Relaxed crystal structures

Li4PbSb2 (R-3m), relaxed in r2SCAN:
{"group": "R-3m", "cell": {"a": 4.761, "c": 24.268}, "sites": [["Li", "6c", 0, 0, 0.1324], ["Li", "6c", 0, 0, 0.4029], ["Pb", "3a", 0, 0, 0], ["Sb", "6c", 0, 0, 0.2496]]}

PbSb2Te4 (R-3m), relaxed in r2SCAN:
{"group": "R-3m", "cell": {"a": 4.386, "c": 43.331}, "sites": [["Pb", "3a", 0, 0, 0], ["Sb", "6c", 0, 0, 0.4248], ["Te", "6c", 0, 0, 0.1292], ["Te", "6c", 0, 0, 0.2871]]}

AgPb2SbTe4 (P4/mmm), relaxed in r2SCAN:
{"group": "P4/mmm", "cell": {"a": 6.327, "c": 6.315}, "sites": [["Ag", "1a", 0, 0, 0], ["Sb", "1c", 0.5, 0.5, 0], ["Pb", "2e", 0, 0.5, 0.5], ["Te", "2f", 0, 0.5, 0], ["Te", "1b", 0, 0, 0.5], ["Te", "1d", 0.5, 0.5, 0.5]]}

Pb2Sb2Te5 (P-3m1), relaxed in r2SCAN:
{"group": "P-3m1", "cell": {"a": 4.403, "c": 18.959}, "sites": [["Te", "1a", 0, 0, 0], ["Sb", "2d", "1/3", "2/3", 0.1018], ["Te", "2d", "2/3", "1/3", 0.189], ["Pb", "2c", 0, 0, 0.3312], ["Te", "2d", "1/3", "2/3", 0.4167]]}

KPbSb (P63mc), relaxed in r2SCAN:
{"group": "P6_3mc", "cell": {"a": 4.572, "c": 12.704}, "sites": [["Pb", "2a", 0, 0, 0], ["Sb", "2b", "1/3", "2/3", 0.1137], ["K", "2b", "1/3", "2/3", 0.7943]]}

K2Pb2BiSb (P3m1), relaxed in r2SCAN:
{"group": "P3m1", "cell": {"a": 4.623, "c": 12.709}, "sites": [["Pb", "1a", 0, 0, 0], ["Sb", "1b", "1/3", "2/3", 0.1121], ["K", "1c", "2/3", "1/3", 0.2918], ["Pb", "1a", 0, 0, 0.4956], ["Bi", "1c", "2/3", "1/3", 0.6143], ["K", "1b", "1/3", "2/3", 0.7982]]}

PbBiSbTe4 (R3m), relaxed in r2SCAN:
{"group": "R3m", "cell": {"a": 4.429, "c": 43.206}, "sites": [["Pb", "3a", 0, 0, 0], ["Sb", "3a", 0, 0, 0.4241], ["Bi", "3a", 0, 0, 0.5733], ["Te", "3a", 0, 0, 0.1281], ["Te", "3a", 0, 0, 0.8674], ["Te", "3a", 0, 0, 0.2873], ["Te", "3a", 0, 0, 0.7123]]}

PbBiSbTe4 (R-3m), relaxed in r2SCAN:
{"group": "R-3m", "cell": {"a": 4.427, "c": 87.158}, "sites": [["Pb", "3a", 0, 0, 0], ["Pb", "3b", 0, 0, 0.5], ["Te", "6c", 0, 0, 0.3561], ["Sb", "6c", 0, 0, 0.2882], ["Te", "6c", 0, 0, 0.0636], ["Te", "6c", 0, 0, 0.4344], ["Bi", "6c", 0, 0, 0.2129], ["Te", "6c", 0, 0, 0.144]]}

Cs3Pb3BiSb2 (P3m1), relaxed in r2SCAN:
{"group": "P3m1", "cell": {"a": 4.7, "c": 20.848}, "sites": [["Pb", "1a", 0, 0, 0], ["Sb", "1b", "1/3", "2/3", 0.0658], ["Cs", "1c", "2/3", "1/3", 0.1911], ["Pb", "1a", 0, 0, 0.3329], ["Bi", "1c", "2/3", "1/3", 0.4032], ["Cs", "1b", "1/3", "2/3", 0.5309], ["Pb", "1a", 0, 0, 0.6717], ["Sb", "1b", "1/3", "2/3", 0.7379], ["Cs", "1c", "2/3", "1/3", 0.8636]]}

Pb2Bi4Sb2Te11 (R-3m), relaxed in r2SCAN:
{"group": "R-3m", "cell": {"a": 4.426, "c": 119.259}, "sites": [["Te", "3a", 0, 0, 0], ["Sb", "6c", 0, 0, 0.3171], ["Te", "6c", 0, 0, 0.3633], ["Te", "6c", 0, 0, 0.0568], ["Bi", "6c", 0, 0, 0.2623], ["Te", "6c", 0, 0, 0.4216], ["Pb", "6c", 0, 0, 0.1049], ["Te", "6c", 0, 0, 0.2119], ["Bi", "6c", 0, 0, 0.472], ["Te", "6c", 0, 0, 0.1528]]}

Pb2Bi4Sb2Te11 (R3m), relaxed in r2SCAN:
{"group": "R3m", "cell": {"a": 4.426, "c": 119.338}, "sites": [["Te", "3a", 0, 0, 0], ["Sb", "3a", 0, 0, 0.6803], ["Te", "3a", 0, 0, 0.3633], ["Bi", "3a", 0, 0, 0.0471], ["Te", "3a", 0, 0, 0.7281], ["Te", "3a", 0, 0, 0.4217], ["Sb", "3a", 0, 0, 0.1018], ["Te", "3a", 0, 0, 0.7849], ["Pb", "3a", 0, 0, 0.4681], ["Te", "3a", 0, 0, 0.1514], ["Bi", "3a", 0, 0, 0.8353], ["Te", "3a", 0, 0, 0.5161], ["Te", "3a", 0, 0, 0.2104], ["Bi", "3a", 0, 0, 0.8912], ["Te", "3a", 0, 0, 0.5751], ["Pb", "3a", 0, 0, 0.2583], ["Te", "3a", 0, 0, 0.9416], ["Bi", "3a", 0, 0, 0.6255], ["Te", "3a", 0, 0, 0.3063]]}
